Relaxed structures from a DFT study of the Σ59 (7-13)[11-2] symmetric tilt grain boundary in fluorite CoSi2

They can include metastable forms and reference structures, such as a clean host or a free molecule. Learned potentials proposed many of the starting structures, and made any amorphous part.

One form of the boundary (36 Co and 72 Si atoms), relaxed in r2SCAN:
108
Lattice="6.5102 0 0 1.085 8.3343 0 0 0 25.0617" pbc="T T T"
Si 1.301 2.626 0.052
Si 0.222 0.197 0.393
Co 3.478 3.162 0.596
Si 6.773 6.153 0.721
Si 5.671 3.754 1.077
Co 2.429 6.729 1.286
Si 4.505 1.343 1.533
Co 6.698 1.882 1.93
Si 4.572 7.322 1.897
Si 3.518 4.892 2.055
Si 2.391 2.468 2.473
Co 5.737 5.472 2.649
Si 1.322 0.066 2.834
Si 1.359 6.085 3.207
Si 6.765 3.544 3.539
Co 3.403 0.683 3.721
Si 5.659 1.093 3.774
Co 2.447 4.273 3.976
Si 4.559 4.767 4.342
Si 5.74 7.075 4.282
Co 1.459 7.806 4.933
Si 2.123 2.358 5.021
Co 6.462 2.15 5.531
Si 2.508 5.852 5.513
Si 3.743 7.945 5.604
Si 4.244 1.656 5.936
Co 4.784 5.965 6.173
Si 5.422 3.838 6.435
Co 3.155 3.702 6.642
Si 6.788 6.7 6.642
Si 6.32 0.592 7.097
Si 1.008 3.015 7.408
Co 5.112 8.317 7.498
Si 1.998 5.341 7.84
Co 6.29 4.945 8.168
Si 3.073 7.849 8.267
Si 3.096 1.918 8.391
Si 4.15 4.303 8.767
Co 0.897 1.333 8.949
Si 5.2 6.704 9.171
Si 5.194 0.755 9.452
Co 3.016 6.109 9.662
Si 6.305 3.199 9.775
Si 0.839 5.575 10.184
Co 4.128 2.616 10.285
Si 1.966 7.985 10.589
Si 1.968 2.022 10.887
Co 6.292 7.427 11.031
Si 3.037 4.429 11.236
Si 4.12 6.847 11.554
Co 0.853 3.865 11.689
Si 4.12 0.933 11.885
Si 5.195 3.304 12.222
Co 1.985 0.337 12.501
Si 6.294 5.708 12.583
Si 7.374 8.138 12.923
Co 4.117 5.173 13.126
Si 0.822 2.181 13.252
Si 1.924 4.58 13.608
Co 5.166 1.606 13.817
Si 3.09 6.991 14.063
Si 3.023 1.012 14.428
Co 0.897 6.453 14.461
Si 4.077 3.442 14.586
Si 5.205 5.866 15.003
Co 1.858 2.863 15.18
Si 6.273 8.268 15.365
Si 6.236 2.249 15.738
Si 0.83 4.79 16.07
Si 1.937 7.241 16.305
Co 4.193 7.651 16.252
Co 5.148 4.061 16.507
Si 1.856 1.259 16.813
Si 3.036 3.568 16.873
Co 6.136 0.528 17.464
Si 5.472 5.976 17.552
Si 5.087 2.482 18.044
Si 3.852 0.389 18.135
Co 1.133 6.184 18.062
Si 3.352 6.678 18.467
Co 2.811 2.369 18.704
Si 2.173 4.496 18.966
Si 0.807 1.635 19.172
Co 4.44 4.632 19.172
Si 1.275 7.742 19.628
Si 6.587 5.319 19.939
Co 2.484 0.017 20.028
Si 5.597 2.993 20.371
Co 1.306 3.389 20.699
Si 4.522 0.485 20.798
Si 4.499 6.416 20.922
Si 3.445 4.031 21.298
Co 6.699 7.002 21.48
Si 2.395 1.631 21.702
Si 2.401 7.579 21.983
Co 4.579 2.225 22.193
Si 1.29 5.136 22.306
Si 6.756 2.76 22.715
Co 3.468 5.719 22.816
Si 5.63 0.349 23.119
Si 5.627 6.312 23.418
Co 1.303 0.907 23.562
Si 4.558 3.906 23.767
Si 3.475 1.487 24.085
Co 6.742 4.47 24.22
Si 3.475 7.401 24.416
Si 2.401 5.03 24.753
Co 5.611 7.998 25.032

One form of the boundary (36 Co and 72 Si atoms), relaxed in r2SCAN:
108
Lattice="6.5102 0 0 1.085 8.3343 0 0 0 25.3347" pbc="T T T"
Si 1.655 3.599 0.166
Co 4.872 6.565 0.326
Si 0.561 1.267 0.509
Si 7.034 7.067 0.906
Co 2.724 1.769 1.088
Si 5.94 4.735 1.249
Si 4.895 2.356 1.553
Co 1.624 5.238 1.779
Si 4.888 8.247 1.915
Si 3.8 5.865 2.246
Co 5.997 0.495 2.356
Si 2.679 3.417 2.659
Si 1.651 1.049 2.986
Co 4.852 4.035 3.182
Si 1.645 6.996 3.28
Si 7.037 4.556 3.648
Co 3.822 7.537 3.846
Si 6.012 2.168 3.892
Si 6.009 8.098 4.25
Co 1.611 2.648 4.735
Si 4.849 5.736 4.745
Si 3.814 3.227 4.97
Co 7.048 6.299 5.197
Si 2.927 0.868 5.406
Co 5.135 1.416 5.808
Si 2.736 6.965 5.754
Si 1.78 4.567 5.865
Co 1.397 0.587 7.041
Si 0.687 2.681 7.041
Si 4.955 3.299 7.041
Co 3.729 5.178 7.041
Si 6.056 5.508 7.041
Si 6.97 7.851 7.041
Si 1.78 4.567 8.217
Co 5.135 1.416 8.274
Si 2.736 6.965 8.328
Si 2.927 0.868 8.676
Co 7.048 6.299 8.885
Si 3.814 3.227 9.112
Co 1.611 2.648 9.347
Si 4.849 5.736 9.337
Si 6.009 8.098 9.832
Si 6.012 2.168 10.19
Co 3.822 7.537 10.236
Si 7.037 4.556 10.434
Si 1.645 6.996 10.802
Co 4.852 4.035 10.9
Si 1.651 1.049 11.096
Si 2.679 3.417 11.423
Co 5.997 0.495 11.727
Si 3.8 5.865 11.836
Si 4.888 8.247 12.167
Co 1.624 5.238 12.303
Si 4.895 2.356 12.529
Si 5.94 4.735 12.833
Co 2.724 1.769 12.994
Si 7.034 7.067 13.177
Si 0.561 1.267 13.573
Co 4.872 6.565 13.756
Si 1.655 3.599 13.916
Si 2.7 5.978 14.221
Co 5.972 3.096 14.446
Si 2.708 0.087 14.583
Si 3.796 2.469 14.913
Co 1.598 7.84 15.023
Si 4.917 4.918 15.327
Si 5.944 7.285 15.653
Co 2.743 4.299 15.85
Si 5.95 1.339 15.948
Si 0.558 3.778 16.315
Co 3.773 0.798 16.514
Si 1.583 6.166 16.559
Si 1.586 0.236 16.918
Si 2.746 2.598 17.413
Co 5.984 5.686 17.402
Si 3.781 5.108 17.637
Co 0.548 2.036 17.864
Si 4.669 7.466 18.073
Si 4.859 1.369 18.421
Si 5.816 3.768 18.532
Co 2.46 6.919 18.475
Si 0.625 0.483 19.708
Si 1.539 2.826 19.708
Co 3.866 3.157 19.708
Si 2.64 5.036 19.708
Si 6.908 5.653 19.708
Co 6.199 7.747 19.708
Si 5.816 3.768 20.885
Co 2.46 6.919 20.942
Si 4.859 1.369 20.996
Si 4.669 7.466 21.344
Co 0.548 2.036 21.553
Si 3.781 5.108 21.78
Si 2.746 2.598 22.004
Co 5.984 5.686 22.015
Si 1.586 0.236 22.499
Co 3.773 0.798 22.903
Si 1.583 6.166 22.858
Si 0.558 3.778 23.102
Si 5.95 1.339 23.469
Co 2.743 4.299 23.567
Si 5.944 7.285 23.764
Si 4.917 4.918 24.09
Co 1.598 7.84 24.394
Si 3.796 2.469 24.504
Si 2.708 0.087 24.834
Co 5.972 3.096 24.971
Si 2.7 5.978 25.196

One form of the boundary (34 Co and 68 Si atoms), relaxed in r2SCAN:
102
Lattice="6.5102 0 0 1.085 8.3343 0 0 0 23.756" pbc="T T T"
Si 1.229 5.276 0.136
Co 4.474 8.26 0.306
Si 6.612 2.893 0.498
Si 5.538 0.515 0.862
Co 2.305 3.417 1.024
Si 5.572 6.422 1.174
Si 4.475 4.02 1.511
Co 1.246 7.019 1.657
Si 3.374 1.576 1.932
Si 3.417 7.57 2.219
Co 5.526 2.187 2.469
Si 2.314 5.167 2.506
Si 1.21 2.69 2.848
Co 4.492 5.726 3.105
Si 0.195 0.352 3.212
Si 6.698 6.326 3.547
Co 2.357 0.817 3.995
Si 5.458 3.891 3.966
Co 1.123 4.432 4.341
Si 4.605 1.494 4.397
Si 4.747 7.38 4.615
Si 3.33 5.075 4.92
Si 2.353 2.739 5.05
Co 6.967 7.996 5.225
Co 3.05 7.088 6.031
Si 1.097 5.96 6.055
Si 1.141 0.874 6.181
Si 6.509 3.71 6.206
Co 3.62 0.679 6.339
Co 4.191 3.297 6.312
Si 6.518 8.084 7.33
Si 2.098 2.883 7.377
Si 3.171 5.213 7.478
Si 4.118 7.449 7.936
Co 0.953 4.666 8.006
Si 4.244 1.821 8.202
Si 5.293 4.064 8.48
Co 2.074 1.053 8.565
Si 6.392 6.377 9.009
Si 6.474 0.537 9.326
Co 4.214 5.834 9.408
Si 0.959 2.934 9.617
Si 2.046 5.313 9.963
Co 5.303 2.356 10.051
Si 3.14 7.71 10.284
Si 3.118 1.75 10.603
Co 0.961 7.163 10.837
Si 4.224 4.168 10.998
Si 5.29 6.573 11.334
Co 2.047 3.589 11.48
Si 5.265 0.667 11.644
Si 6.366 3.059 12.014
Co 3.121 0.074 12.184
Si 0.983 5.441 12.376
Si 2.057 7.82 12.74
Co 5.291 4.917 12.902
Si 2.023 1.912 13.052
Si 3.12 4.314 13.389
Co 6.349 1.315 13.535
Si 4.222 6.758 13.81
Si 4.178 0.765 14.097
Co 2.069 6.147 14.347
Si 5.281 3.168 14.384
Si 6.385 5.644 14.726
Co 3.104 2.608 14.983
Si 7.4 7.982 15.09
Si 0.897 2.008 15.425
Si 2.138 4.443 15.844
Co 5.238 7.518 15.873
Co 6.472 3.902 16.219
Si 2.99 6.84 16.275
Si 2.848 0.954 16.493
Si 4.265 3.259 16.798
Si 5.242 5.595 16.928
Co 0.628 0.338 17.103
Co 4.545 1.247 17.909
Si 6.498 2.374 17.933
Si 1.086 4.624 18.084
Si 6.454 7.46 18.059
Co 3.404 5.038 18.19
Co 3.975 7.656 18.217
Si 1.077 0.251 19.208
Si 5.497 5.451 19.255
Si 4.424 3.121 19.356
Si 3.477 0.885 19.814
Co 6.643 3.668 19.884
Si 3.351 6.514 20.079
Si 2.302 4.27 20.358
Co 5.521 7.281 20.443
Si 1.203 1.957 20.887
Si 1.121 7.797 21.204
Co 3.381 2.5 21.286
Si 6.636 5.401 21.495
Si 5.55 3.021 21.841
Co 2.292 5.978 21.929
Si 4.455 0.625 22.162
Si 4.477 6.584 22.481
Co 6.635 1.172 22.715
Si 3.371 4.166 22.876
Si 2.305 1.761 23.212
Co 5.548 4.745 23.358
Si 2.33 7.668 23.522

One form of the boundary (72 Co and 144 Si atoms), relaxed in r2SCAN:
216
Lattice="7.5952 8.3343 0 -5.4252 8.3343 0 0 0 25.2832" pbc="T T T"
Si 2.164 6.54 0.137
Si 3.249 14.882 0.124
Co 5.403 9.437 0.342
Co -1.101 9.417 0.364
Si 1.067 4.097 0.502
Si 2.163 12.429 0.482
Si -0.017 1.717 0.834
Si 1.073 10.044 0.833
Co 3.265 4.679 0.929
Co 4.353 13.021 0.909
Si -0.043 7.593 1.23
Si 6.469 7.602 1.218
Si 0.011 13.569 1.55
Si -1.088 5.236 1.565
Co -4.376 8.222 1.751
Co 2.127 8.216 1.783
Si 5.417 11.188 1.831
Si -1.076 11.189 1.851
Si -2.195 8.74 2.233
Si 4.313 8.751 2.221
Co -0.021 3.399 2.448
Si -3.227 6.355 2.44
Co 1.103 11.727 2.42
Si 3.284 6.338 2.489
Si 2.179 3.948 2.8
Si 3.284 12.292 2.799
Si 1.055 1.583 3.296
Co 5.409 6.83 3.291
Si 2.146 9.937 3.32
Co -1.134 6.796 3.369
Si 1.071 7.391 3.553
Si 2.194 15.747 3.554
Co -2.184 10.516 3.772
Co 4.357 10.525 3.789
Si 0.157 5.039 4.021
Si 1.315 13.39 3.99
Si -1.049 2.74 4.323
Si 0.018 11.122 4.318
Co 2.355 5.55 4.389
Si 5.562 8.733 4.417
Co 3.561 13.925 4.365
Si -0.994 8.727 4.453
Co -0.046 0.966 5.563
Si -1.944 6.481 5.618
Si 4.483 6.848 5.59
Si -4.18 7.47 5.588
Si 2.257 7.497 5.591
Co 0.992 9.35 5.627
Si -3.13 9.645 5.608
Si 3.302 9.735 5.602
Si 4.395 12.095 5.638
Co -0.249 13.09 5.589
Si 3.187 3.658 5.725
Si -0.988 2.66 6.81
Co 2.403 5.595 6.807
Si -0.977 8.685 6.765
Si 5.573 8.714 6.772
Co 3.521 13.97 6.838
Si -0.008 11.119 6.894
Si 0.238 5.051 7.159
Si 1.27 13.387 7.209
Co 4.357 10.492 7.429
Co -2.182 10.422 7.481
Si 2.186 15.741 7.644
Si 1.102 7.41 7.656
Co -2.124 4.39 7.756
Co -1.087 6.752 7.842
Si 1.078 1.553 7.931
Co 5.406 6.828 7.918
Si 2.142 9.904 7.897
Si 3.215 12.26 8.337
Si 2.227 3.931 8.362
Co 0.002 3.39 8.713
Si 3.299 6.327 8.732
Si -3.22 6.41 8.732
Co 1.095 11.704 8.783
Si -2.167 8.699 9.009
Si 4.324 8.717 8.983
Si 5.456 11.069 9.401
Si -1.065 11.152 9.369
Co -4.378 8.208 9.464
Co 2.147 8.202 9.45
Si -0.994 5.245 9.685
Si 0.023 13.549 9.653
Si -0.005 7.584 9.989
Si 6.485 7.562 9.984
Co 4.42 12.992 10.153
Co 3.285 4.652 10.268
Si 0.01 1.704 10.374
Si 1.098 10.037 10.391
Si 1.1 4.068 10.695
Si 2.205 12.406 10.705
Co -1.073 9.389 10.863
Co 5.43 9.376 10.868
Si 2.203 6.519 11.083
Si 3.285 14.83 11.068
Si -3.272 8.887 11.392
Si 3.24 8.891 11.39
Co 0.035 5.928 11.557
Co 1.123 14.243 11.556
Si -2.169 11.224 11.728
Si 4.339 11.26 11.701
Si -2.152 5.391 12.087
Si 4.368 5.417 12.121
Co 1.084 2.393 12.281
Co 2.184 10.733 12.302
Si 5.466 7.737 12.468
Si -1.038 7.751 12.478
Si -1.079 1.786 12.766
Si 0.006 10.128 12.778
Co -3.232 7.231 12.983
Co 3.271 7.252 13.006
Si 0.007 4.24 13.123
Si 1.103 12.572 13.144
Si 1.097 6.625 13.475
Si 2.187 14.952 13.475
Co -2.183 3.648 13.55
Co -1.095 11.989 13.571
Si -4.299 9.067 13.86
Si 2.213 9.076 13.872
Si 2.159 3.1 14.191
Si 3.258 11.432 14.207
Co 6.546 8.446 14.393
Co 0.043 8.452 14.424
Si -3.247 5.481 14.472
Si 3.246 5.48 14.493
Si -2.143 7.917 14.862
Si 4.365 7.929 14.875
Co 1.067 4.941 15.062
Si -1.114 10.33 15.131
Si 5.397 10.314 15.081
Co 2.191 13.269 15.09
Si -1.114 4.377 15.441
Si -0.009 12.721 15.442
Co -3.239 9.838 15.932
Si 1.115 15.085 15.938
Si 0.024 6.731 15.961
Co 3.304 9.873 16.011
Si -0.023 0.921 16.196
Si 1.099 9.277 16.194
Co -2.186 6.144 16.431
Co 4.354 6.153 16.413
Si 0.855 3.278 16.632
Si 2.013 11.63 16.663
Co -1.391 2.744 17.007
Si 2.152 5.547 16.959
Co -0.185 11.118 17.031
Si 3.219 13.929 16.964
Si -3.392 7.936 17.059
Si 3.164 7.941 17.095
Co 2.419 3.579 18.231
Si -1.132 6.934 18.244
Si 5.3 7.023 18.249
Si -0.087 9.171 18.232
Si 6.35 9.199 18.23
Si -2.313 9.821 18.231
Co 2.216 15.702 18.205
Si -2.225 4.574 18.28
Co 1.178 7.319 18.268
Si 4.114 10.187 18.26
Si -1.017 13.011 18.367
Si -3.403 7.954 19.413
Si 3.147 7.984 19.407
Co -0.233 11.074 19.448
Co -1.351 2.699 19.479
Si 2.178 5.549 19.535
Si 3.158 14.008 19.451
Si 1.932 11.617 19.8
Si 0.9 3.282 19.851
Co -2.187 6.177 20.071
Co 4.352 6.247 20.123
Si -0.016 0.928 20.285
Si 1.068 9.259 20.297
Co 4.294 12.279 20.398
Si 0.028 6.765 20.539
Co 3.257 9.916 20.483
Co -3.236 9.84 20.559
Si 1.092 15.115 20.573
Si -1.045 4.409 20.979
Si -0.057 12.738 21.003
Co 1.076 4.964 21.424
Si -1.129 10.341 21.373
Si 5.391 10.259 21.373
Co 2.168 13.279 21.355
Si -2.153 7.951 21.625
Si 4.337 7.97 21.651
Si 3.235 5.516 22.011
Si -3.286 5.599 22.043
Co 0.024 8.467 22.092
Co 6.549 8.461 22.106
Si 2.147 3.119 22.294
Si 3.164 11.424 22.327
Si -4.315 9.107 22.625
Si 2.175 9.085 22.631
Co -2.25 3.676 22.795
Co -1.115 12.016 22.91
Si 1.072 6.632 23.032
Si 2.16 14.965 23.016
Si -0.035 4.262 23.347
Si 1.071 12.601 23.337
Co -3.26 7.292 23.51
Co 3.244 7.28 23.504
Si -1.115 1.839 23.709
Si -0.033 10.149 23.725
Si -1.07 7.778 24.032
Si 5.442 7.781 24.034
Co 1.047 2.426 24.198
Co 2.135 10.74 24.198
Si -2.169 5.409 24.342
Si 4.339 5.445 24.37
Si 4.322 11.277 24.729
Si -2.198 11.252 24.762
Co -0.014 5.935 24.943
Co 1.086 14.276 24.923
Si -3.296 8.931 25.11
Si 3.208 8.918 25.119

One form of the boundary (34 Co and 68 Si atoms), relaxed in r2SCAN:
102
Lattice="6.5102 0 0 1.085 8.3343 0 0 0 23.6842" pbc="T T T"
Si 0.825 3.932 0.095
Co 4.07 6.869 0.271
Si 6.224 1.518 0.489
Si 6.23 7.48 0.825
Co 1.899 2.084 0.967
Si 5.163 5.022 1.108
Si 4.084 2.649 1.444
Co 0.813 5.632 1.662
Si 2.972 0.235 1.838
Si 2.987 6.182 2.163
Co 5.139 0.825 2.434
Si 1.898 3.793 2.486
Si 0.833 1.366 2.877
Co 4.076 4.331 3.014
Si 7.308 7.292 3.237
Si 6.254 4.941 3.523
Co 2.994 7.839 3.803
Si 5.145 2.511 3.942
Si 4.043 0.124 4.275
Co 0.838 3.102 4.42
Si 4.123 6.019 4.567
Si 3.026 3.643 4.861
Co 6.221 6.639 5.233
Si 1.908 1.27 5.293
Si 1.857 7.326 5.617
Si 6.906 4.693 6.002
Co 3.974 2.007 6.194
Si 6.22 2.387 6.261
Si 5.191 0.082 6.569
Co 4.541 4.834 6.58
Co 0.743 0.667 7.195
Si 2.479 4.249 7.206
Si 3.507 6.554 7.514
Co 1.262 6.174 7.581
Si 3.108 0.526 7.773
Si 4.57 3.159 8.158
Co 2.424 2.472 8.543
Si 5.706 5.437 8.483
Si 6.824 7.81 8.915
Si 0.325 1.852 9.209
Co 4.635 7.269 9.355
Si 1.331 4.291 9.5
Si 2.432 6.678 9.833
Co 5.707 3.672 9.972
Si 2.457 0.774 10.252
Si 3.51 3.124 10.538
Co 0.279 0.164 10.761
Si 4.631 5.533 10.898
Co 2.426 4.992 11.341
Si 5.695 7.96 11.289
Si 5.7 2.015 11.612
Si 6.77 4.402 11.937
Co 3.525 1.465 12.113
Si 1.372 6.816 12.332
Si 1.365 0.855 12.667
Co 5.696 6.251 12.809
Si 2.432 3.313 12.95
Si 3.511 5.685 13.286
Co 6.783 2.702 13.504
Si 4.623 8.099 13.68
Si 4.608 2.152 14.005
Si 5.697 4.542 14.328
Co 2.456 7.509 14.276
Si 6.762 6.968 14.719
Co 3.519 4.004 14.856
Si 0.287 1.043 15.079
Si 1.341 3.393 15.365
Co 4.601 0.495 15.645
Si 2.45 5.823 15.784
Si 3.552 8.21 16.117
Co 6.758 5.233 16.262
Si 3.472 2.315 16.409
Si 4.569 4.691 16.703
Co 1.374 1.696 17.075
Si 5.687 7.065 17.135
Si 5.738 1.009 17.459
Si 0.689 3.641 17.844
Co 3.621 6.328 18.036
Si 1.375 5.947 18.103
Co 3.055 3.501 18.422
Si 2.404 8.252 18.411
Si 5.116 4.085 19.048
Co 6.852 7.668 19.037
Si 4.088 1.78 19.356
Co 6.334 2.16 19.423
Si 4.487 7.809 19.615
Si 3.026 5.176 20.001
Si 1.889 2.897 20.325
Co 5.172 5.863 20.385
Si 0.771 0.524 20.757
Si 7.27 6.482 21.051
Co 2.96 1.066 21.197
Si 6.265 4.043 21.342
Si 5.163 1.656 21.675
Co 1.888 4.662 21.814
Si 5.139 7.561 22.094
Si 4.085 5.21 22.38
Co 7.316 8.171 22.603
Si 2.964 2.801 22.74
Si 1.9 0.374 23.131
Co 5.169 3.342 23.183
Si 1.895 6.319 23.454

The cleaved cell (36 Co and 72 Si atoms, net moment 0.9 μB), relaxed in r2SCAN with forces of up to 0.13 eV/Å left:
108
Lattice="6.5102 0 0 1.085 8.3343 0 0 0 38.0617" pbc="T T F"
Si 1.962 2.825 6.798
Si 2.554 5.152 7.09
Co 6.303 2.295 7.286
Si 3.863 8.023 7.42
Si 4.072 1.821 7.683
Co 1.949 7.084 7.925
Si 5.244 4.003 8.168
Si 6.37 6.593 8.423
Co 3.051 3.682 8.738
Si 6.272 0.632 8.804
Co 4.187 5.982 8.759
Co 4.049 0.017 9.242
Si 0.868 3.028 9.155
Si 1.844 5.448 9.542
Si 2.947 7.903 9.833
Co 6.204 4.906 10.01
Si 3.039 1.9 10.206
Si 4.121 4.246 10.638
Co 0.846 1.367 10.72
Si 5.247 6.762 10.926
Si 5.193 0.78 11.178
Co 3.074 6.165 11.306
Si 6.282 3.194 11.583
Si 0.88 5.593 11.913
Co 4.122 2.569 12.118
Si 1.986 7.998 12.296
Si 1.953 2.035 12.63
Co 6.329 7.44 12.769
Si 3.053 4.46 12.961
Si 4.138 6.864 13.275
Co 0.88 3.907 13.451
Si 4.131 0.903 13.674
Si 5.22 3.325 13.993
Co 1.987 0.337 14.237
Si 6.308 5.738 14.328
Si 7.387 8.147 14.671
Co 4.132 5.198 14.857
Si 0.849 2.199 15
Si 1.951 4.591 15.364
Co 5.193 1.619 15.572
Si 3.114 7.006 15.81
Si 3.048 1.024 16.159
Co 0.922 6.462 16.201
Si 4.108 3.467 16.331
Si 5.228 5.875 16.742
Co 1.894 2.872 16.924
Si 6.303 8.284 17.117
Si 6.27 2.266 17.48
Si 0.863 4.803 17.815
Si 1.965 7.251 18.043
Co 4.221 7.661 17.977
Co 5.181 4.078 18.256
Si 1.889 1.269 18.555
Si 3.07 3.574 18.616
Co 6.176 0.538 19.213
Si 5.508 5.995 19.29
Si 5.124 2.492 19.785
Co 1.168 6.198 19.804
Si 3.886 0.397 19.865
Si 3.386 6.691 20.207
Co 2.852 2.38 20.453
Si 2.211 4.508 20.705
Si 0.847 1.649 20.916
Co 4.479 4.649 20.916
Si 1.314 7.757 21.364
Si 6.627 5.327 21.675
Co 2.522 0.032 21.772
Si 5.639 3.011 22.111
Co 1.346 3.399 22.445
Si 4.561 0.492 22.539
Si 4.537 6.428 22.656
Si 3.483 4.043 23.038
Co 6.737 7.007 23.206
Si 2.431 1.643 23.451
Si 2.436 7.592 23.727
Co 4.621 2.237 23.928
Si 1.325 5.146 24.056
Si 6.795 2.767 24.459
Co 3.506 5.735 24.55
Si 5.686 0.36 24.833
Si 5.677 6.305 25.143
Co 1.341 0.926 25.321
Si 4.595 3.923 25.505
Si 3.513 1.501 25.821
Co 6.781 4.457 25.978
Si 3.519 7.415 26.145
Si 2.442 5.02 26.488
Co 5.68 8.012 26.712
Si 1.348 2.624 26.903
Si 0.27 0.209 27.231
Co 3.524 3.18 27.391
Si 6.792 6.167 27.529
Si 5.707 3.74 27.902
Co 2.454 6.707 28.045
Si 4.536 1.339 28.292
Si 4.586 7.319 28.577
Co 6.743 1.881 28.805
Si 3.515 4.859 28.938
Si 2.432 2.477 29.297
Co 5.709 5.487 29.406
Si 2.392 8.331 29.716
Si 1.366 5.983 29.926
Co 3.464 0.613 30.237
Si 6.695 3.623 30.41
Si 5.586 1.216 30.552
Co 2.395 4.16 30.785
Si 5.288 7.013 30.964
Si 4.566 4.669 31.264

The cleaved cell (36 Co and 72 Si atoms, net moment 0.6 μB), relaxed in r2SCAN with forces of up to 0.14 eV/Å left:
108
Lattice="6.5102 0 0 1.085 8.3343 0 0 0 38.0617" pbc="T T F"
Si 2.463 5.184 6.784
Co 6.305 2.284 7.034
Si 3.929 8.055 7.134
Si 4.153 1.739 7.518
Co 1.971 7.15 7.631
Si 5.223 4.026 7.818
Si 6.376 6.618 8.143
Co 3.013 3.622 8.246
Si 6.259 0.626 8.538
Co 4.177 6.001 8.456
Si 0.856 3.031 8.875
Co 5.145 8.326 9.05
Si 1.843 5.428 9.207
Si 2.951 7.907 9.555
Co 6.18 4.902 9.688
Si 3.003 1.897 9.882
Si 4.064 4.224 10.234
Co 0.832 1.367 10.442
Si 5.238 6.733 10.672
Si 5.187 0.774 10.927
Co 3.053 6.128 10.984
Si 6.264 3.205 11.265
Si 0.862 5.585 11.6
Co 4.097 2.595 11.773
Si 1.974 7.982 11.995
Si 1.94 2.035 12.338
Co 6.325 7.423 12.501
Si 3.035 4.46 12.649
Si 4.118 6.851 12.969
Co 0.86 3.901 13.138
Si 4.119 0.911 13.35
Si 5.194 3.32 13.677
Co 1.977 0.334 13.928
Si 6.289 5.721 14.037
Si 7.381 8.148 14.383
Co 4.11 5.19 14.555
Si 0.829 2.196 14.694
Si 1.929 4.584 15.056
Co 5.172 1.617 15.262
Si 3.095 7.002 15.504
Si 3.03 1.019 15.854
Co 0.905 6.456 15.903
Si 4.087 3.462 16.023
Si 5.207 5.869 16.438
Co 1.874 2.865 16.619
Si 6.282 8.281 16.809
Si 6.249 2.262 17.171
Si 0.843 4.795 17.511
Si 1.948 7.249 17.743
Co 4.202 7.656 17.675
Co 5.161 4.073 17.949
Si 1.87 1.266 18.251
Si 3.049 3.567 18.312
Co 6.155 0.536 18.906
Si 5.484 5.99 18.984
Si 5.103 2.489 19.477
Co 1.143 6.194 19.497
Si 3.868 0.394 19.564
Si 3.364 6.687 19.904
Co 2.831 2.376 20.151
Si 2.186 4.504 20.397
Si 0.825 1.644 20.612
Co 4.457 4.644 20.611
Si 1.288 7.752 21.06
Si 6.604 5.327 21.372
Co 2.497 0.028 21.467
Si 5.613 3.006 21.804
Co 1.321 3.398 22.137
Si 4.535 0.494 22.235
Si 4.51 6.427 22.359
Si 3.458 4.044 22.735
Co 6.712 7.008 22.905
Si 2.404 1.64 23.145
Si 2.41 7.598 23.428
Co 4.594 2.239 23.623
Si 1.299 5.147 23.746
Si 6.768 2.763 24.145
Co 3.473 5.736 24.254
Si 5.658 0.364 24.531
Si 5.645 6.31 24.84
Co 1.316 0.929 25.02
Si 4.563 3.919 25.196
Si 3.493 1.503 25.515
Co 6.754 4.454 25.665
Si 3.488 7.416 25.864
Si 2.415 5.035 26.199
Co 5.655 8.011 26.414
Si 1.32 2.626 26.578
Si 0.238 0.237 26.929
Co 3.491 3.181 27.093
Si 6.793 6.169 27.196
Si 5.683 3.715 27.575
Co 2.41 6.743 27.78
Si 4.544 1.344 27.975
Si 4.569 7.306 28.29
Co 0.248 1.903 28.534
Si 3.485 4.895 28.624
Si 2.407 2.51 28.984
Co 5.678 5.447 29
Si 1.361 0.054 29.381
Si 1.298 6.086 29.73
Co 3.497 0.623 29.972
Si 6.735 3.681 30.094
Si 5.561 1.349 30.273
Co 2.42 4.23 30.517
Si 5.622 7.047 30.618
Si 4.593 4.783 30.916
Si 3.382 2.413 31.278
